Relaxed structures: F-43m SiGe(110) on Fd-3m Ge(100)

3 cells of SiGe(110) on 4 of Ge(100), with [001] along [001]; the film is strained by +2.3% and −3.5% in the plane and +0.0% along its normal. The learned potential PET-MAD placed the film on the substrate, for up to three pairs of terminations. DFT then relaxed up to 6 Å on each side of the interface, with the rest of the substrate held and the rest of the film rigid, and the same atoms of each slab alone.

The interface (Ge100H14Si36), relaxed in r2SCAN+rVV10:
150
Lattice="4.0008 4.0008 0 -8.0016 8.0016 0 0 0 60.48" pbc="T T F"
H -1.188 2.007 6.867
H 1.194 2.016 6.862
H -5.189 6.008 6.867
H -2.807 6.016 6.862
H -1.188 6.008 6.867
H 1.194 6.016 6.862
H -5.189 10.009 6.867
H -2.807 10.017 6.862
Ge 0.005 2.009 7.806
Ge -3.996 6.01 7.806
Ge 0.005 6.01 7.806
Ge -3.996 10.011 7.806
Ge 0.003 0.008 9.184
Ge -3.997 4.009 9.184
Ge 0.003 4.009 9.184
Ge -3.997 8.01 9.184
Ge -1.997 4.005 10.593
Ge 2.004 4.005 10.593
Ge -5.998 8.006 10.593
Ge -1.997 8.006 10.593
Ge -2 2.005 12.014
Ge 2.001 2.005 12.014
Ge -6 6.005 12.014
Ge -2 6.005 12.014
Ge 0 2 13.431
Ge -4.001 6.001 13.431
Ge 0 6.001 13.431
Ge -4.001 10.002 13.431
Ge 0 0 14.845
Ge -4.001 4.001 14.845
Ge 0 4.001 14.845
Ge -4.001 8.002 14.845
Ge -2 4.001 16.26
Ge 2 4.001 16.26
Ge -6.001 8.002 16.26
Ge -2 8.002 16.26
Ge -2 2 17.674
Ge 2 2 17.674
Ge -6.001 6.001 17.674
Ge -2 6.001 17.674
Ge 0 2 19.089
Ge -4.001 6.001 19.089
Ge 0 6.001 19.089
Ge -4.001 10.002 19.089
Ge 0 0 20.503
Ge -4.001 4.001 20.503
Ge 0 4.001 20.503
Ge -4.001 8.002 20.503
Ge -2 4.001 21.918
Ge 2 4.001 21.918
Ge -6.001 8.002 21.918
Ge -2 8.002 21.918
Ge -2 2 23.332
Ge 2 2 23.332
Ge -6.001 6.001 23.332
Ge -2 6.001 23.332
Ge -0.002 2 24.648
Ge -3.998 6.006 24.728
Ge -0.009 6.055 24.796
Ge -3.992 9.957 24.798
Ge -0.003 0.062 26.064
Ge -0.008 3.945 26.055
Ge -4.057 4.112 26.252
Ge -3.962 7.901 26.254
Ge 1.987 4 27.442
Ge -1.943 4.031 27.514
Ge -6.069 7.955 27.518
Ge -2.012 8.029 27.879
Ge 1.493 5.977 28.785
Ge -5.535 10.013 28.766
Ge -1.064 5.89 28.963
Ge -3 10.134 28.982
Ge -4.117 7.322 30.66
Ge 1.122 1.672 30.822
Si -1.238 2.238 30.819
Ge -1.514 4.616 31.042
Si -6.479 7.3 31.019
Si -3.753 5.165 31.437
Si 2.096 2.74 32.782
Ge 1.889 5.133 32.801
Ge -0.923 7.78 32.933
Si -3.266 8.016 32.851
Ge -3.564 10.379 32.899
Si -0.44 5.481 32.958
Ge 1.156 1.793 34.797
Si -1.19 2.076 34.812
Ge -1.502 4.433 34.832
Ge -4.219 7.115 34.839
Si -6.572 7.422 34.823
Si -3.855 4.789 34.853
Si 2.128 2.756 36.78
Ge 1.811 5.108 36.78
Si -0.539 5.423 36.78
Ge -0.856 7.776 36.78
Si -3.206 8.09 36.78
Ge -3.523 10.443 36.78
Ge 1.145 1.774 38.735
Si -1.206 2.089 38.735
Ge -1.523 4.442 38.735
Si -3.873 4.756 38.735
Ge -4.19 7.109 38.735
Si -6.54 7.423 38.735
Si 2.128 2.756 40.69
Ge 1.811 5.108 40.691
Si -0.539 5.423 40.69
Ge -0.856 7.776 40.691
Si -3.206 8.09 40.69
Ge -3.523 10.443 40.691
Ge 1.145 1.774 42.646
Si -1.206 2.089 42.646
Ge -1.523 4.442 42.646
Si -3.873 4.756 42.646
Ge -4.19 7.109 42.646
Si -6.54 7.423 42.646
Si 2.128 2.756 44.601
Ge 1.811 5.108 44.601
Si -0.539 5.423 44.601
Ge -0.856 7.776 44.601
Si -3.206 8.09 44.601
Ge -3.523 10.443 44.601
Ge 1.145 1.774 46.556
Si -1.206 2.089 46.556
Ge -1.523 4.442 46.556
Si -3.873 4.756 46.556
Ge -4.19 7.109 46.556
Si -6.54 7.423 46.556
Si 2.131 2.754 48.509
Ge 1.817 5.106 48.508
Si -0.536 5.421 48.509
Ge -0.851 7.773 48.508
Si -3.203 8.088 48.509
Ge -3.518 10.441 48.508
Ge 1.152 1.77 50.46
Si -1.196 2.088 50.46
Ge -1.515 4.437 50.46
Si -3.864 4.756 50.46
Ge -4.182 7.104 50.46
Si -6.531 7.423 50.46
Si 2.146 2.762 52.388
Ge 1.804 5.088 52.371
Si -0.522 5.429 52.388
Ge -0.863 7.755 52.371
Si -3.189 8.097 52.388
Ge -3.53 10.423 52.371
H -1.582 1.708 53.637
H 1.538 2.159 53.611
H -4.249 4.375 53.637
H -1.129 4.827 53.611
H -6.917 7.043 53.637
H -3.796 7.494 53.611

The strained slab of F-43m SiGe(110) alone (Ge36H6Si36), relaxed in r2SCAN+rVV10:
78
Lattice="4.0008 4.0008 0 -8.0016 8.0016 0 0 0 38.4" pbc="T T F"
Ge 1.287 1.974 7.715
Ge -1.38 4.641 7.716
Ge -4.047 7.309 7.714
Si -0.898 2.457 8.502
Si -3.565 5.125 8.501
Si -6.232 7.791 8.501
Si 2.1 2.781 9.887
Ge 1.785 5.134 9.947
Si -0.567 5.449 9.887
Ge -0.882 7.802 9.947
Si -3.235 8.116 9.887
Ge -3.55 10.469 9.947
Ge 1.152 1.834 11.887
Si -1.205 2.144 11.907
Ge -1.515 4.502 11.887
Si -3.873 4.811 11.907
Ge -4.182 7.169 11.887
Si -6.54 7.478 11.907
Si 2.124 2.805 13.86
Ge 1.807 5.158 13.86
Si -0.544 5.473 13.86
Ge -0.86 7.825 13.86
Si -3.211 8.14 13.86
Ge -3.527 10.493 13.86
Ge 1.14 1.824 15.816
Si -1.21 2.139 15.815
Ge -1.527 4.491 15.816
Si -3.878 4.806 15.815
Ge -4.194 7.159 15.816
Si -6.545 7.473 15.815
Si 2.124 2.805 17.77
Ge 1.807 5.158 17.771
Si -0.544 5.473 17.77
Ge -0.86 7.825 17.771
Si -3.211 8.14 17.77
Ge -3.527 10.493 17.771
Ge 1.14 1.824 19.726
Si -1.21 2.139 19.726
Ge -1.527 4.491 19.726
Si -3.878 4.806 19.726
Ge -4.194 7.159 19.726
Si -6.545 7.473 19.726
Si 2.124 2.805 21.681
Ge 1.807 5.158 21.681
Si -0.544 5.473 21.681
Ge -0.86 7.825 21.681
Si -3.211 8.14 21.681
Ge -3.527 10.493 21.681
Ge 1.14 1.824 23.636
Si -1.21 2.139 23.636
Ge -1.527 4.491 23.636
Si -3.878 4.806 23.636
Ge -4.194 7.159 23.636
Si -6.545 7.473 23.636
Si 2.127 2.803 25.589
Ge 1.812 5.156 25.588
Si -0.54 5.471 25.589
Ge -0.855 7.823 25.588
Si -3.208 8.138 25.589
Ge -3.522 10.49 25.588
Ge 1.148 1.819 27.541
Si -1.201 2.138 27.541
Ge -1.519 4.487 27.541
Si -3.868 4.805 27.541
Ge -4.186 7.154 27.541
Si -6.535 7.473 27.541
Si 2.141 2.812 29.468
Ge 1.8 5.138 29.452
Si -0.526 5.479 29.468
Ge -0.867 7.805 29.452
Si -3.193 8.146 29.468
Ge -3.535 10.473 29.452
H -1.587 1.758 30.718
H 1.534 2.209 30.692
H -4.254 4.425 30.718
H -1.133 4.876 30.692
H -6.921 7.093 30.718
H -3.801 7.543 30.692
